Relaxed structures from a DFT study of the Σ11 (332)[1-10] symmetric tilt grain boundary in rock-salt TaC

They can include metastable forms and reference structures, such as a clean host or a free molecule. Learned potentials proposed many of the starting structures, and made any amorphous part.

One form of the boundary (50 C and 50 Ta atoms), relaxed in r2SCAN:
100
Lattice="3.155 0 0 0 14.7983 0 0 0 24.1301" pbc="T T T"
C 0 3.173 0.018
Ta 1.578 13.229 0.366
C 1.578 5.874 0.491
Ta 0 1.132 0.923
C 0 8.561 0.964
Ta 1.578 3.835 1.42
C 1.578 11.233 1.398
Ta 0 6.503 1.92
C 0 13.923 1.864
C 1.578 1.805 2.369
Ta 1.578 9.22 2.426
C 0 4.489 2.849
Ta 0 11.93 2.829
C 1.578 7.222 3.34
Ta 1.578 14.637 3.362
C 0 9.933 3.743
Ta 0 2.498 3.805
C 1.578 12.587 4.194
Ta 1.578 5.195 4.254
C 0 0.462 4.801
Ta 0 7.93 4.815
Ta 1.578 10.543 5.239
C 1.578 3.13 5.255
C 0 5.765 5.609
Ta 0 13.184 5.592
Ta 1.578 1.116 6.216
C 0 9.464 6.407
Ta 0 3.778 6.738
C 1.578 12.015 6.832
Ta 1.578 6.488 6.891
C 0 8.208 7.156
C 0 1.963 7.815
C 0 0.549 7.911
C 1.578 4.606 8.01
Ta 0 10.977 8.077
Ta 1.578 13.715 8.068
Ta 1.578 8.303 8.916
Ta 0 5.577 9.289
C 0 12.897 9.282
Ta 1.578 2.983 9.519
C 1.578 10.325 9.577
C 0 7.588 10.203
Ta 0 0.195 10.253
C 1.578 4.888 10.672
Ta 1.578 12.241 10.651
C 0 2.249 10.952
Ta 0 9.627 11.121
Ta 1.578 6.918 11.589
C 1.578 14.317 11.582
Ta 0 4.176 12.007
C 0 11.626 12.084
Ta 1.578 1.57 12.431
C 1.578 8.925 12.556
C 0 6.237 13.029
Ta 0 13.667 12.988
C 1.578 3.566 13.463
Ta 1.578 10.963 13.485
C 0 0.876 13.929
Ta 0 8.295 13.985
C 1.578 12.994 14.434
Ta 1.578 5.578 14.491
Ta 0 2.869 14.894
C 0 10.309 14.914
Ta 1.578 0.161 15.427
C 1.578 7.576 15.405
C 0 4.865 15.808
Ta 0 12.3 15.87
C 1.578 2.211 16.259
Ta 1.578 9.603 16.319
Ta 0 6.868 16.88
C 0 14.337 16.866
Ta 1.578 4.255 17.304
C 1.578 11.668 17.32
Ta 0 1.614 17.657
C 0 9.034 17.674
Ta 1.578 13.682 18.281
C 0 5.335 18.472
Ta 0 11.02 18.803
C 1.578 2.783 18.897
Ta 1.578 8.31 18.956
C 0 6.591 19.221
C 0 12.835 19.88
C 0 14.249 19.976
Ta 1.578 1.083 20.133
Ta 0 3.821 20.142
C 1.578 10.192 20.075
Ta 1.578 6.495 20.981
C 0 1.902 21.347
Ta 0 9.221 21.354
C 1.578 4.473 21.642
Ta 1.578 11.815 21.584
C 0 7.211 22.268
Ta 0 14.603 22.318
Ta 1.578 2.558 22.716
C 1.578 9.91 22.737
C 0 12.55 23.017
Ta 0 5.171 23.186
C 1.578 0.481 23.647
Ta 1.578 7.88 23.654
Ta 0 10.622 24.072

One form of the boundary (50 C and 50 Ta atoms), relaxed in r2SCAN:
100
Lattice="3.155 0 0 0 14.7983 0 0 0 24.058" pbc="T T T"
C 1.578 3.7 0.253
Ta 1.578 11.099 0.253
C 0 6.374 0.731
Ta 0 13.789 0.713
C 1.578 9.062 1.219
Ta 1.578 1.71 1.259
Ta 0 4.345 1.722
C 0 11.754 1.654
C 1.578 14.478 2.121
Ta 1.578 7.088 2.205
Ta 0 9.757 2.627
C 0 2.387 2.718
Ta 1.578 12.44 3.034
C 1.578 5.029 3.071
Ta 0 0.344 3.489
C 0 7.755 3.645
C 1.578 10.442 4.082
Ta 1.578 3.067 4.168
C 0 13.033 4.375
Ta 0 5.693 4.453
Ta 1.578 8.474 5.034
Ta 0 11.119 5.564
Ta 1.578 13.77 5.64
C 1.578 4.606 5.698
C 0 0.556 5.817
C 0 1.962 5.836
C 0 7.956 6.718
C 0 9.362 6.699
C 1.578 12.006 6.836
Ta 1.578 6.371 6.895
Ta 0 3.72 6.971
Ta 1.578 1.075 7.501
Ta 0 13.092 8.082
C 0 5.634 8.16
Ta 1.578 10.466 8.367
C 1.578 3.043 8.453
C 0 0.356 8.89
Ta 0 7.743 9.046
Ta 1.578 5.04 9.501
C 1.578 12.429 9.464
C 0 9.786 9.817
Ta 0 2.358 9.907
Ta 1.578 14.487 10.33
C 1.578 7.079 10.414
Ta 0 11.744 10.812
C 0 4.355 10.881
C 1.578 1.663 11.316
Ta 1.578 9.109 11.276
Ta 0 6.39 11.822
C 0 13.773 11.804
Ta 1.578 3.7 12.282
C 1.578 11.099 12.282
Ta 0 1.009 12.742
C 0 8.425 12.76
C 1.578 5.736 13.248
Ta 1.578 13.089 13.288
C 0 3.044 13.683
Ta 0 10.454 13.751
C 1.578 0.32 14.15
Ta 1.578 7.711 14.234
Ta 0 5.041 14.656
C 0 12.412 14.747
Ta 1.578 2.359 15.063
C 1.578 9.769 15.1
Ta 0 14.454 15.518
C 0 7.043 15.674
C 1.578 4.356 16.111
Ta 1.578 11.731 16.197
C 0 1.766 16.404
Ta 0 9.106 16.482
Ta 1.578 6.325 17.063
Ta 0 3.68 17.593
Ta 1.578 1.028 17.669
C 1.578 10.192 17.727
C 0 14.242 17.846
C 0 12.836 17.864
C 0 5.437 18.728
C 0 6.843 18.747
C 1.578 2.793 18.865
Ta 1.578 8.427 18.924
Ta 0 11.079 19
Ta 1.578 13.724 19.53
Ta 0 1.706 20.111
C 0 9.165 20.189
Ta 1.578 4.332 20.396
C 1.578 11.755 20.482
C 0 14.442 20.919
Ta 0 7.055 21.075
C 1.578 2.37 21.493
Ta 1.578 9.758 21.53
C 0 5.013 21.846
Ta 0 12.441 21.936
Ta 1.578 0.312 22.359
C 1.578 7.719 22.443
Ta 0 3.055 22.841
C 0 10.443 22.91
Ta 1.578 5.689 23.305
C 1.578 13.135 23.345
C 0 1.026 23.833
Ta 0 8.408 23.851

One form of the boundary (48 C and 48 Ta atoms), relaxed in r2SCAN:
96
Lattice="3.155 0 0 0 14.7983 0 0 0 23.3514" pbc="T T T"
C 2.366 3.425 0.029
Ta 0.789 13.456 0.382
C 0.789 6.072 0.454
Ta 2.366 1.343 0.936
C 2.366 8.726 0.864
C 0.789 11.373 1.289
Ta 0.789 4.081 1.449
C 2.366 14.103 1.796
Ta 2.366 6.768 1.895
C 0.789 2.065 2.335
Ta 0.789 9.348 2.377
Ta 2.366 12.035 2.693
C 2.366 4.744 2.869
Ta 0.789 0.06 3.196
C 0.789 7.418 3.392
C 2.366 10.055 3.744
Ta 2.366 2.645 3.809
C 0.789 12.738 4.035
Ta 0.789 5.439 4.239
C 2.366 0.714 4.798
Ta 2.366 8.116 4.883
Ta 0.789 10.789 5.085
C 0.789 3.301 5.157
Ta 2.366 13.462 5.2
C 2.366 6.059 5.768
Ta 0.789 1.406 6.497
Ta 2.366 3.997 6.497
C 0.789 8.876 6.497
C 2.366 11.607 6.497
C 2.366 6.059 7.226
C 0.789 3.301 7.837
Ta 2.366 13.462 7.793
Ta 0.789 10.789 7.908
Ta 2.366 8.116 8.11
C 2.366 0.714 8.196
Ta 0.789 5.439 8.754
C 0.789 12.738 8.958
Ta 2.366 2.645 9.184
C 2.366 10.055 9.249
C 0.789 7.418 9.601
Ta 0.789 0.06 9.797
C 2.366 4.744 10.124
Ta 2.366 12.035 10.3
Ta 0.789 9.348 10.616
C 0.789 2.065 10.658
Ta 2.366 6.768 11.098
C 2.366 14.103 11.197
Ta 0.789 4.081 11.545
C 0.789 11.373 11.705
Ta 2.366 1.343 12.057
C 2.366 8.726 12.129
C 0.789 6.072 12.539
Ta 0.789 13.456 12.611
C 2.366 3.425 12.964
Ta 2.366 10.717 13.124
C 0.789 0.696 13.472
Ta 0.789 8.03 13.571
C 2.366 12.734 14.01
Ta 2.366 5.45 14.053
Ta 0.789 2.764 14.369
C 0.789 10.054 14.545
Ta 2.366 14.738 14.872
C 2.366 7.38 15.068
C 0.789 4.744 15.42
Ta 0.789 12.153 15.485
C 2.366 2.061 15.711
Ta 2.366 9.359 15.915
C 0.789 14.085 16.473
Ta 0.789 6.682 16.558
Ta 2.366 4.01 16.761
C 2.366 11.498 16.832
Ta 0.789 1.336 16.876
C 0.789 8.739 17.443
C 0.789 3.191 18.172
C 2.366 5.923 18.172
Ta 0.789 10.802 18.172
Ta 2.366 13.392 18.172
C 0.789 8.739 18.901
Ta 0.789 1.336 19.469
C 2.366 11.498 19.512
Ta 2.366 4.01 19.583
Ta 0.789 6.682 19.786
C 0.789 14.085 19.871
Ta 2.366 9.359 20.429
C 2.366 2.061 20.634
C 0.789 4.744 20.925
Ta 0.789 12.153 20.86
C 2.366 7.38 21.277
Ta 2.366 14.738 21.473
C 0.789 10.054 21.8
Ta 0.789 2.764 21.976
Ta 2.366 5.45 22.291
C 2.366 12.734 22.334
Ta 0.789 8.03 22.774
C 0.789 0.696 22.873
Ta 2.366 10.717 23.22

The cleaved cell (50 C and 50 Ta atoms, net moment 1 μB), relaxed in r2SCAN:
100
Lattice="3.155 0 0 0 14.7983 0 0 0 37.1301" pbc="T T F"
Ta 0.004 11.058 6.687
Ta 1.582 8.311 7.09
Ta 0.004 5.626 7.538
C 0.004 12.939 7.49
C 1.582 10.296 7.885
Ta 1.582 2.899 8.01
Ta 0.004 0.062 8.439
C 0.004 7.608 8.36
C 1.581 4.909 8.801
Ta 1.581 12.292 8.877
C 0.004 2.219 9.257
Ta 0.004 9.628 9.346
Ta 1.581 6.923 9.79
C 1.581 14.332 9.795
Ta 0.004 4.248 10.244
C 0.004 11.619 10.331
Ta 1.581 1.559 10.682
C 1.581 8.936 10.789
Ta 0.004 13.654 11.23
C 0.004 6.254 11.252
C 1.582 3.565 11.697
Ta 1.581 10.978 11.772
C 0.004 0.87 12.176
Ta 0.004 8.293 12.241
Ta 1.582 5.586 12.721
C 1.582 13.003 12.671
Ta 0.004 2.871 13.145
C 0.004 10.299 13.156
C 1.582 7.58 13.644
Ta 1.581 0.147 13.673
C 0.004 4.87 14.027
Ta 0.005 12.301 14.104
C 1.582 2.205 14.494
Ta 1.581 9.628 14.55
Ta 0.004 6.872 15.118
C 0.004 14.337 15.115
Ta 1.582 4.254 15.526
C 1.582 11.676 15.57
Ta 0.004 1.615 15.898
C 0.004 9.04 15.923
Ta 1.581 13.69 16.53
C 0.003 5.331 16.688
C 1.581 2.797 17.131
Ta 0.004 11.022 17.06
Ta 1.581 8.307 17.192
C 0.005 6.571 17.463
C 0.003 12.85 18.129
C 0.004 14.27 18.213
C 1.582 10.198 18.317
Ta 1.581 1.101 18.372
Ta 3.154 3.865 18.378
Ta 1.582 6.522 19.238
C 0.003 1.931 19.572
Ta 0.006 9.235 19.595
Ta 1.583 11.831 19.824
C 1.581 4.491 19.874
C 0.004 7.23 20.525
Ta 0.003 14.603 20.543
Ta 1.583 2.581 20.954
C 1.582 9.926 20.982
C 0.005 12.56 21.262
Ta 0.01 5.18 21.42
C 1.581 0.486 21.867
Ta 1.581 7.89 21.907
Ta 0.004 10.636 22.315
C 0.001 3.192 22.388
Ta 1.582 13.245 22.741
C 1.581 5.888 22.87
Ta 0.005 1.16 23.257
C 0.005 8.588 23.341
Ta 1.576 3.859 23.768
C 1.583 11.247 23.779
C 0.006 13.916 24.208
Ta 3.153 6.549 24.316
C 1.579 1.82 24.72
Ta 1.585 9.233 24.811
C 3.154 4.498 25.219
Ta 0.002 11.886 25.242
C 1.579 7.216 25.708
Ta 1.582 14.614 25.656
Ta 3.153 2.476 26.183
C 0.023 9.954 26.221
C 1.589 12.581 26.581
Ta 1.579 5.208 26.685
Ta 3.144 7.901 27.029
C 0.002 0.467 27.062
C 1.571 3.146 27.594
Ta 1.618 10.612 27.684
Ta 0.01 13.275 27.973
C 3.139 5.818 28.052
Ta 1.578 1.088 28.479
C 2.84 9.242 28.924
Ta 3.134 3.76 29.218
C 1.583 12.17 29.201
Ta 1.54 6.438 29.354
C 0.082 8.146 29.488
C 3.15 1.776 29.92
C 0.003 0.4 30.087
C 1.561 4.676 30.25
Ta 1.578 13.669 30.443

The cleaved cell (50 C and 50 Ta atoms, net moment 0.4 μB), relaxed in r2SCAN:
100
Lattice="3.155 0 0 0 14.7983 0 0 0 37.1301" pbc="T T F"
Ta 1.578 8.367 6.366
Ta 0.001 5.632 6.757
Ta 1.578 2.94 7.215
C 1.578 10.25 7.17
C 0.001 7.613 7.566
Ta 0.001 0.201 7.689
C 1.578 4.928 8.026
Ta 1.578 12.176 8.104
C 0.001 2.214 8.473
Ta 0.001 9.608 8.566
C 1.578 14.332 8.941
Ta 1.578 6.936 9.014
Ta 0.001 4.244 9.454
C 0.001 11.648 9.461
Ta 1.578 1.557 9.919
C 1.578 8.925 10.023
Ta 0.001 13.675 10.38
C 0.001 6.254 10.463
C 1.578 3.571 10.91
Ta 1.578 10.988 10.891
C 0.001 0.867 11.387
Ta 0.001 8.293 11.444
Ta 1.578 5.582 11.933
C 1.578 12.997 11.854
C 0.001 10.32 12.338
Ta 0.001 2.875 12.352
Ta 1.578 0.156 12.872
C 1.578 7.581 12.855
C 0.001 4.871 13.239
Ta 0.001 12.308 13.3
C 1.578 2.21 13.698
Ta 1.578 9.614 13.773
Ta 0.001 6.877 14.316
C 0.001 14.339 14.304
Ta 1.578 4.256 14.738
C 1.578 11.674 14.747
Ta 0.001 1.614 15.099
C 0.001 9.037 15.116
Ta 1.578 13.681 15.719
C 0.001 5.333 15.904
Ta 0.001 11.021 16.246
C 1.578 2.786 16.335
Ta 1.578 8.307 16.4
C 0.001 6.579 16.667
C 0.001 12.843 17.317
C 0.001 14.258 17.411
C 1.578 10.199 17.514
Ta 1.578 1.09 17.576
Ta 0.001 3.84 17.583
Ta 1.578 6.504 18.435
C 0.001 1.917 18.781
Ta 0.001 9.228 18.789
Ta 1.578 11.826 19.023
C 1.578 4.48 19.084
C 0.001 7.219 19.719
Ta 0.001 14.607 19.747
Ta 1.578 2.571 20.163
C 1.578 9.911 20.174
C 0.001 12.551 20.443
Ta 0.001 5.173 20.636
C 1.578 0.489 21.078
Ta 1.578 7.873 21.108
Ta 0.001 10.626 21.497
C 0.001 3.181 21.602
Ta 1.578 13.236 21.905
C 1.578 5.877 22.077
Ta 0.001 1.141 22.48
C 0.001 8.574 22.536
Ta 1.578 3.854 22.994
C 1.578 11.243 22.961
C 0.001 13.921 23.409
Ta 0.001 6.526 23.51
C 1.578 1.815 23.935
Ta 1.578 9.218 23.989
C 0.001 4.486 24.443
Ta 0.001 11.933 24.384
C 1.578 7.213 24.92
Ta 1.578 14.621 24.899
C 0.001 9.942 25.338
Ta 0.001 2.452 25.425
C 1.578 12.569 25.752
Ta 1.578 5.185 25.893
C 0.001 0.446 26.321
Ta 0.001 7.929 26.291
C 1.578 3.136 26.819
Ta 1.578 10.527 26.778
Ta 0.001 13.226 27.136
C 0.001 5.828 27.249
Ta 1.578 1.088 27.703
C 0.001 9.34 28.08
Ta 0.001 3.841 28.445
C 1.578 12.15 28.391
Ta 1.578 6.488 28.546
C 0.001 8.12 28.69
C 0.001 1.862 29.194
Ta 0.001 11.203 29.358
C 0.001 0.561 29.489
C 1.578 4.715 29.471
Ta 1.578 13.653 29.907
C 0.001 12.639 30.764
